Relaxed structures: amorphous Al43Hf30Si27 oxide

A learned potential made each cell by melting and quenching, and DFT then relaxed it at 0 K.

A cell of the glass, with its volume free (Al16Hf11O66Si10), relaxed in r2SCAN+rVV10:
103
Lattice="10.8255 0 0 0 10.8255 0 0 0 10.8255" pbc="T T T"
O 3.724 4.958 0.016
Al 1.484 0.98 0.134
O 1.967 10.13 0.081
Al 6.156 10.087 0.145
Al 7.504 2.475 0.181
O 7.174 0.714 0.319
O 8.472 7.478 0.309
O 9.691 5.081 1.085
O 9.218 9.928 1.059
Hf 5.584 5.061 1.18
O 1.458 3.997 1.269
Hf 1.733 8.389 1.27
O 8.878 2.259 1.459
O 6.933 3.611 1.45
Si 9.062 8.425 1.546
O 4.572 1.566 1.561
O 0.81 1.332 1.677
O 5.614 9.491 1.68
Al 8.533 0.57 1.757
O 10.573 7.726 1.779
O 2.128 6.522 1.883
Si 1.128 2.742 2.317
O 4.825 6.591 2.275
Hf 0.36 5.593 2.415
Al 5.313 0.147 2.59
O 4.277 4.193 2.599
O 7.142 5.706 2.57
Hf 8.613 3.976 2.665
Si 4.031 2.599 2.757
O 7.064 0.37 2.887
O 8.089 8.419 2.891
O 2.293 9.112 2.956
O 10.807 3.559 3.098
O 2.489 2.505 3.217
O 9.498 0.316 3.376
Hf 6.31 7.286 3.447
O 9.587 5.611 3.699
Hf 3.291 6.006 3.656
O 5.041 1.958 3.831
O 4.405 10.337 3.923
O 1.311 6.081 4.222
Si 3.342 9.188 4.216
O 8.636 2.683 4.283
O 4.137 7.736 4.288
Hf 7.795 10.135 4.355
Si 9.592 1.417 4.582
O 6.775 8.61 5.116
O 0.221 1.737 5.235
O 6.321 6.125 5.277
Si 5.299 1.718 5.407
O 6.587 0.74 5.45
O 3.661 5.237 5.483
Hf 10.369 5.992 5.541
O 2.553 9.313 5.616
O 8.996 0.32 5.733
O 9.115 7.474 5.901
O 5.498 3.171 6.046
O 4.011 1.037 6.129
O 0.804 4.2 6.083
Al 7.41 7.273 6.179
Al 5.293 4.937 6.269
O 9.074 4.804 6.407
Si 0.543 2.679 6.501
O 2.026 2.366 7.148
Hf 7.705 0.709 7.312
O 0.773 6.414 7.276
Al 2.665 9.311 7.298
Hf 2.335 4.844 7.394
Si 3.269 1.359 7.517
O 10.133 2.562 7.611
O 6.542 4.842 7.691
O 4.233 4.498 7.842
O 6.848 7.542 7.829
O 6.25 10.453 7.767
O 7.152 2.472 7.862
Hf 8.348 4.206 8.048
O 2.697 0.024 8.211
Al 5.559 3.337 8.296
O 4.09 8.771 8.275
Al 5.828 8.916 8.272
O 1.441 8.721 8.396
O 4.34 1.997 8.534
O 9.051 0.441 8.74
O 2.748 6.489 8.706
Si 1.219 7.161 8.654
Si 9.857 1.776 9.099
O 1.536 4.207 9.061
O 8.501 5.832 9.312
Al 7.219 7.139 9.665
O 0.401 1.523 9.779
O 8.831 2.914 9.751
Al 3.3 9.634 9.784
O 6.532 8.791 9.892
Al 3.943 6.525 10.048
O 0.351 6.887 10.003
O 5.854 2.977 10.14
O 5.754 6.305 10.307
O 4.638 10.751 10.254
Al 4.528 1.711 10.422
Al 2.336 3.9 10.557
Al 9.646 6.215 10.595
O 2.815 2.176 10.662
O 3.301 8.048 10.736

A cell of the glass, with its volume free (Al16Hf11O66Si10), relaxed in r2SCAN+rVV10:
103
Lattice="10.8292 0 0 0 10.8292 0 0 0 10.8292" pbc="T T T"
O 10.738 4.513 0.037
Al 9.482 1.019 0.132
O 7.936 4.65 0.129
O 7.211 7.466 0.088
Si 6.471 0.291 0.216
O 8.046 0.062 0.256
Al 3.69 9.203 0.367
O 5.658 9.598 0.382
O 1.423 2.337 0.53
O 3.327 0.189 0.898
Al 7.549 6.065 1.101
Al 10.286 7.652 1.092
O 6.048 1.419 1.305
O 0.963 6.722 1.644
O 10.388 0.966 1.654
O 9.251 6.299 1.655
O 3.734 8.253 1.87
Al 0.716 2.235 2.233
O 10.192 8.9 2.256
O 0.8 3.995 2.409
Al 10.672 5.471 2.368
O 6.291 6.42 2.357
Al 2.536 7.019 2.379
Si 3.14 0.557 2.498
O 2.537 2.05 2.674
O 3.494 5.604 2.733
Si 5.646 1.841 2.815
O 4.923 3.283 3.001
Hf 5.456 8.149 3.132
O 2.108 10.277 3.098
O 4.571 0.653 3.239
O 6.77 9.532 3.3
Hf 10.637 10.401 3.313
Hf 2.774 3.948 3.54
O 7.458 4.307 3.516
O 0.499 1.45 3.841
O 6.87 1.66 3.876
Hf 5.678 5.111 3.91
O 2.096 7.652 3.942
O 10.518 5.998 4.059
O 9.105 10.667 4.489
O 4.303 9.159 4.551
Al 2.543 9.31 4.602
Al 0.559 7.373 4.749
O 5.528 7.017 4.816
O 1.365 3.978 4.905
Hf 7.277 10.652 4.854
O 9.801 3.212 4.95
O 0.485 9.187 5.01
Hf 7.855 3.258 5.114
O 3.925 4.507 5.087
Al 10.636 4.882 5.579
O 2.35 0.105 5.701
Hf 0.519 2.11 5.671
O 6.256 4.253 5.789
O 8.88 5.157 6.229
O 0.747 6.475 6.246
O 6.987 9.019 6.231
O 7.554 1.416 6.285
Hf 4.838 8.467 6.393
O 2.55 8.568 6.412
Al 4.69 3.902 6.519
Al 1.16 9.889 6.58
O 4.751 2.155 6.814
O 2.3 2.431 6.785
O 10.81 0.527 6.862
Al 3.452 0.886 6.911
O 0.164 3.741 7.05
O 4.916 10.518 6.959
Al 2.241 6.848 7.163
O 4.11 6.932 7.433
O 8.691 7.439 7.623
Si 1.647 3.649 7.665
O 2.44 5.032 7.68
Si 8.522 5.792 7.678
Si 7.729 8.731 7.683
Hf 6.266 1.306 7.815
O 0.449 9.224 8.038
O 8.445 10.113 8.11
O 4.714 4.43 8.186
O 6.991 5.626 8.158
Al 10.111 10.54 8.26
O 2.787 0.52 8.521
O 6.396 8.544 8.643
O 6.764 3.041 8.707
O 9.392 5.013 8.803
O 2.016 7.109 8.924
Si 6.165 4.514 9.015
O 1.491 3.015 9.149
Hf 3.712 5.883 9.337
Al 0.965 8.34 9.484
O 5.873 0.633 9.611
O 10.688 0.349 9.795
Hf 1.858 0.641 10.15
O 9.251 2.541 10.173
Si 9.254 4.148 10.181
O 4.439 7.799 10.178
Si 6.035 8.227 10.213
O 5.466 5.274 10.274
O 10.341 8.056 10.294
O 2.075 9.402 10.427
Si 1.357 3.804 10.596
O 2.582 4.829 10.657

A cell of the glass, with its volume free (Al16Hf11O66Si10), relaxed in r2SCAN+rVV10:
103
Lattice="10.6102 0 0 0 10.6102 0 0 0 10.6102" pbc="T T T"
O 3.775 0.308 0.119
O 8.559 0.866 0.2
Al 10.301 0.985 0.241
O 0.228 5.462 0.157
O 6.976 9 0.194
Hf 7.781 2.962 0.589
O 2.462 8.112 0.621
Al 0.303 3.678 0.718
O 3.476 5.511 0.734
Si 2.935 4.041 1.143
O 6.45 4.416 1.083
Al 3.182 9.635 1.067
O 10.302 7.561 1.228
O 9.222 4.106 1.4
Al 3.904 7.141 1.405
O 0.479 1.982 1.512
O 0.325 10.189 1.532
Al 9.605 5.877 1.637
O 4.021 3.107 1.814
O 7.874 6.489 1.942
O 1.622 4.256 2.088
Hf 6.939 8.467 2.051
O 4.544 8.836 2.099
Si 10.224 8.847 2.21
Si 6.629 5.411 2.309
O 7.366 2.154 2.398
O 5.421 6.593 2.405
O 8.695 9.186 2.541
O 2.801 10.584 2.52
Al 1.214 0.821 2.636
O 6.281 10.378 2.739
O 10.305 5.568 3.229
O 2.915 7.094 3.207
Al 4.502 10.425 3.197
Si 6.736 1.179 3.45
Al 3.857 2.746 3.472
O 0.366 8.527 3.625
O 2.197 2.081 3.725
O 6.668 4.735 3.749
O 5.063 1.516 3.783
Hf 1.062 4.563 4.023
Hf 4.652 7.604 4.197
O 6.698 8.073 4.221
O 3.414 4.255 4.321
O 0.381 0.6 4.361
Al 1.727 7.586 4.52
O 4.362 9.587 4.715
O 7.541 0.852 4.82
Si 1.408 1.689 5.146
O 8.374 3.237 5.22
Al 7.583 4.763 5.254
O 8.422 6.289 5.256
Al 10.572 9.65 5.27
O 1.168 6.064 5.388
Si 7.789 7.745 5.39
O 0.737 3.138 5.488
O 5.168 6.021 5.471
O 1.572 9.043 5.549
O 9.078 8.759 5.588
Si 4.249 4.642 5.663
O 3.274 7.567 5.715
Si 8.088 1.873 6.005
O 2.351 0.945 6.189
O 5.025 3.396 6.23
Hf 3.226 9.622 6.503
O 9.491 1.515 6.772
O 3.26 5.259 6.801
O 7.187 7.948 6.887
O 7.165 4.718 7.015
Al 4.313 6.8 6.987
O 7.007 1.831 7.223
O 10.534 9.845 7.173
Hf 1.242 5.464 7.391
O 4.641 8.475 7.483
O 9.917 4.566 7.785
Hf 9.13 8.343 7.801
Hf 6.029 3.326 8.044
O 1.671 3.431 7.959
Hf 10.437 2.631 8.096
O 0.217 7.021 8.073
Al 8.281 5.188 8.321
O 5.329 6.228 8.292
O 2.327 9.597 8.321
O 4.082 1.688 8.52
Si 0.797 9.989 8.534
O 8.062 9.668 8.648
O 8.151 6.844 8.931
Hf 6.188 8.082 8.898
Al 3.027 3.028 8.99
O 2.462 6.22 8.975
O 5.646 10.117 9.053
O 0.591 0.845 9.233
O 4.399 4.083 9.232
O 7.566 3.901 9.32
Si 4.832 0.767 9.626
Al 4.186 5.83 9.627
O 0.018 8.982 9.564
Al 7.311 10.58 9.944
O 9.971 2.785 10.025
O 6.196 1.602 10.114
Hf 0.967 7.206 10.092
O 4.897 7.314 10.433
O 2.15 3.325 10.509

A cell of the glass, with its volume free (Al16Hf11O66Si10), relaxed in r2SCAN+rVV10:
103
Lattice="10.7031 0 0 0 10.7031 0 0 0 10.7031" pbc="T T T"
O 3.023 4.211 0.042
Al 9.969 9.612 0.246
O 3.608 10.254 0.245
Si 5.293 10.465 0.207
Al 9.819 1.6 0.432
O 1.3 6.503 0.378
Al 8.999 7.065 0.375
O 5.936 8.983 0.382
Si 5.393 7.48 0.578
O 1.1 9.669 0.626
Al 8.821 4.185 0.892
O 3.817 7.46 0.948
O 7.128 3.812 0.962
Hf 2.142 0.79 1.165
Al 5.67 2.733 1.437
O 9.757 5.682 1.403
O 5.725 0.743 1.451
O 9.345 8.399 1.509
O 9.77 0.21 1.642
O 3.717 2.164 1.726
O 6.367 6.845 1.705
O 9.708 2.927 1.842
O 4.864 4.481 1.835
Si 0.624 5.958 1.797
O 1.277 4.415 1.909
Al 3.204 3.871 1.995
O 1.263 1.911 2.595
Si 0.351 3.187 2.728
Al 5.732 5.658 2.794
Al 9.554 9.617 2.828
O 0.744 6.894 3.026
O 2.829 10.602 2.955
O 6.145 2.459 3.178
Hf 4.799 0.805 3.489
O 7.118 4.93 3.54
O 5.192 9.318 3.582
O 3.144 4.098 3.745
O 0.388 9.383 3.744
O 8.118 9.486 3.765
Si 1.911 9.858 4.043
O 10.632 3.895 4.063
O 4.508 6.301 4.075
Si 6.804 3.534 4.239
O 2.692 8.402 4.216
Si 6.675 9.572 4.386
Al 1.211 7.419 4.614
Al 4.461 8.018 4.69
Si 3.394 5.228 4.817
O 6.275 0.347 4.914
O 3.772 1.616 4.875
O 8.078 2.93 5.12
O 1.844 5.842 5.116
O 10.386 1.392 5.298
Al 9.862 3.006 5.331
O 6.362 8.212 5.313
O 5.759 3.694 5.454
O 1.9 10.448 5.574
O 0.928 7.973 6.298
O 3.662 5.055 6.406
O 3.868 7.757 6.366
Al 0.394 0.404 6.462
O 10.149 4.196 6.607
Hf 3.309 1.55 6.767
O 8.587 7.633 6.771
Hf 6.799 2.727 6.862
O 1.877 3.035 6.935
Si 7.007 7.878 6.859
Hf 1.413 4.942 6.987
O 4.14 10.39 7.21
O 6.272 6.506 7.29
Hf 2.618 9.09 7.33
O 9.951 10.077 7.35
O 5.169 1.874 7.432
O 7.527 0.971 7.559
O 6.594 9.167 7.693
O 1.631 0.582 7.778
Hf 10.215 8.006 7.843
Al 5.853 0.06 7.852
Hf 4.4 6.451 7.934
O 10.128 2.051 8.091
O 10.551 6.015 8.237
Al 9.077 0.613 8.28
O 7.495 3.969 8.254
O 2.453 5.891 8.522
Hf 9.559 4.21 8.557
O 4.734 4.465 8.691
Al 1.18 2.122 8.766
O 1.297 8.667 8.823
O 3.74 8.208 8.88
O 3.046 2.223 9.041
O 0.851 3.935 9.141
O 5.732 0.364 9.54
Si 3.967 3.366 9.649
O 9.528 8.193 9.805
Hf 6.486 4.681 9.899
Al 1.769 5.192 9.949
O 5.581 6.513 9.948
O 9.266 0.259 9.981
O 9.215 3.094 10.245
O 8.351 5.602 10.189
O 5.337 2.924 10.382
Hf 2.491 8.453 10.499
O 0.863 1.635 10.552

A cell of the glass, with its volume free (Al16Hf11O66Si10), relaxed in r2SCAN+rVV10:
103
Lattice="10.8201 0 0 0 10.8201 0 0 0 10.8201" pbc="T T T"
Hf 2.315 5.851 0.001
Al 7.428 7.614 0.009
O 3.625 0.306 0.129
Hf 10.343 8.191 0.638
O 9.516 10.294 0.836
O 0.512 6.371 0.866
O 2.662 4.051 0.99
O 5.974 7.747 0.976
O 8.971 5.054 1.09
Hf 0.652 2.538 1.172
Al 4.827 6.508 1.212
O 5.774 0.379 1.421
O 3.207 7.126 1.444
O 8.363 7.899 1.605
O 9.748 2.049 1.783
O 4.692 2.499 1.989
Al 10.431 5.251 1.984
Hf 3.698 0.254 2.143
Hf 6.564 9.377 2.11
O 2.303 1.859 2.323
Si 3.28 3.233 2.265
O 5.337 5.282 2.288
Al 9.446 0.478 2.354
O 4.583 9.258 2.411
O 7.266 3.394 2.649
O 0.689 4.072 2.642
O 10.634 8.449 2.649
O 7.766 0.272 2.822
O 2.224 9.601 2.98
Hf 6.357 1.71 3.072
Al 3.279 8.032 3.09
Si 6.53 4.733 3.184
O 10.683 0.037 3.494
Hf 8.821 7.313 3.496
O 10.277 5.975 3.589
Si 0.692 9.497 3.589
O 3.19 3.985 3.717
O 7.474 5.931 3.659
O 2.223 6.73 3.732
O 4.583 0.87 3.925
O 7.396 8.793 3.96
Hf 1.336 5.226 4.378
O 4.462 7.937 4.424
O 5.86 4.058 4.574
O 0.797 8.871 5.072
O 6.837 1.668 5.221
Al 4.112 4.172 5.25
Al 3.97 1.078 5.549
O 9.276 7.874 5.542
O 8.69 3.914 5.66
Al 7.705 8.729 5.71
O 2.291 0.981 5.79
O 0.103 2.571 5.771
Al 7.039 3.386 5.763
Si 4.937 7.369 5.811
O 4.575 5.787 5.93
O 2.471 4.526 6.045
O 0.753 6.379 6.035
Si 0.06 7.834 6.099
O 4.437 2.659 6.235
O 6.4 7.808 6.331
O 4.864 10.613 6.437
Si 0.976 1.427 6.531
Al 6.508 0.53 6.556
O 7.924 10.272 6.554
Si 9.709 3.23 6.66
O 0.042 0.183 6.852
O 3.942 7.847 7.087
O 6.696 3.614 7.437
Al 9.287 0.198 7.497
Hf 3.036 5.803 7.497
O 8.949 2.012 7.583
O 0.124 8.332 7.609
O 10.515 4.166 7.718
Al 4.205 9.499 7.732
Al 5.059 2.895 7.958
O 6.369 1.326 8.1
O 1.294 2.132 8.11
O 4.514 4.654 8.252
O 2.527 9.832 8.295
Si 0.782 3.626 8.788
Al 1.388 8.517 8.76
O 3.957 1.742 8.873
Al 7.571 2.668 8.853
O 2.035 4.635 8.923
O 9.272 10.284 9.038
O 2.298 7.039 9.072
O 5.202 9.913 9.076
Hf 2.351 0.675 9.454
O 8.54 4.033 9.463
Al 5.547 4.805 9.705
O 5.948 3.089 9.782
Hf 5.502 0.76 10.038
O 7.69 1.192 10.239
O 6.927 5.866 10.242
O 9.05 6.954 10.157
O 0.279 3.599 10.31
O 0.856 8.97 10.341
Si 8.524 5.311 10.385
Si 8.504 10.606 10.387
O 4.356 5.714 10.558
O 7.356 9.448 10.693
O 1.018 1.034 10.76

A cell of the glass, with its volume free (Al16Hf11O66Si10), relaxed in r2SCAN+rVV10:
103
Lattice="10.7899 0 0 0 10.7899 0 0 0 10.7899" pbc="T T T"
O 9.231 0.23 0.197
O 5.905 0.823 0.154
Hf 0.505 4.598 0.171
O 5.247 7.762 0.201
O 4.777 3.536 0.255
Al 1.108 7.574 0.284
Si 7.568 0.033 0.446
O 10.745 8.928 0.356
Al 6.338 2.534 0.844
O 8.538 6.703 0.863
O 3.722 10.246 0.914
Al 3.859 8.419 1.121
O 0.714 0.629 1.266
O 2.815 2.04 1.323
O 7.667 1.352 1.494
O 0.358 6.36 1.471
O 7.437 9.487 1.475
O 2.16 4.774 1.604
Hf 9.71 1.807 1.7
O 10.309 3.888 1.943
Al 0.021 9.844 1.871
O 2.353 7.54 2.131
Hf 3.886 3.725 2.215
O 5.758 2.85 2.506
Si 1.645 6.081 2.491
Si 8.394 6.813 2.457
O 4.453 5.495 2.69
O 6.845 7.075 2.702
O 9.444 10.618 2.757
Hf 2.085 1.019 2.898
O 9.209 8.172 2.933
O 4.425 8.446 2.854
Si 8.253 9.503 2.934
O 1.37 9.737 2.951
O 8.561 2.877 3.264
Al 5.249 6.907 3.271
Si 9.567 4.176 3.392
O 8.862 5.598 3.369
O 0.345 1.729 3.538
Al 2.793 8.881 3.534
O 3.145 2.633 3.789
O 1.46 5.834 4.024
O 7.235 9.564 4.12
O 3.287 10.706 4.117
Hf 6.664 2.754 4.34
O 10.475 4.08 4.719
O 5.136 6.708 5.006
Al 0.044 2.37 5.184
O 2.788 8.456 5.218
O 6.679 1.125 5.38
O 5.163 3.64 5.365
O 7.847 3.904 5.442
Al 6.55 10.174 5.542
Al 3.315 3.032 5.552
Al 1.293 4.904 5.572
O 1.515 2.963 5.9
O 3.083 4.78 5.888
O 9.508 1.665 5.994
Al 4.234 7.851 5.955
Hf 3.139 10.447 6.071
Al 4.74 5.315 6.182
O 5.029 9.471 6.182
O 3.793 1.532 6.59
O 1.262 10.626 6.697
Si 7.735 4.601 6.829
O 0.585 5.847 6.882
O 6.349 5.454 7.034
O 7.507 9.971 6.993
O 8.679 5.89 7.167
Hf 8.221 1.148 7.314
O 4.088 6.754 7.28
O 2.822 9.093 7.876
Al 4.663 1.844 8.112
O 7.923 3.534 8.108
Al 7.299 6.724 8.051
Si 1.339 9.748 8.06
O 6.182 0.974 8.186
Hf 10.362 6.614 8.312
O 4.498 3.542 8.402
O 0.131 8.709 8.429
Al 6.375 9.858 8.402
O 9.403 0.325 8.509
O 6.146 7.977 8.47
O 8.601 7.622 8.993
Hf 4.083 7.625 9.1
O 4.804 9.779 9.312
O 1.115 10.75 9.381
O 3.662 1.226 9.561
Si 8.061 4.373 9.624
O 9.626 4.878 9.634
O 7.08 5.687 9.557
Al 10.149 10.06 9.711
Si 3.874 4.161 9.767
O 3.876 5.747 9.768
O 0.877 6.318 9.825
O 7.359 9.794 9.92
O 2.261 3.634 9.971
Si 4.491 0.091 10.443
Hf 1.723 1.628 10.48
O 2.689 8.146 10.528
Hf 7.24 7.751 10.593
O 10.778 2.607 10.72
O 7.637 3.372 10.781
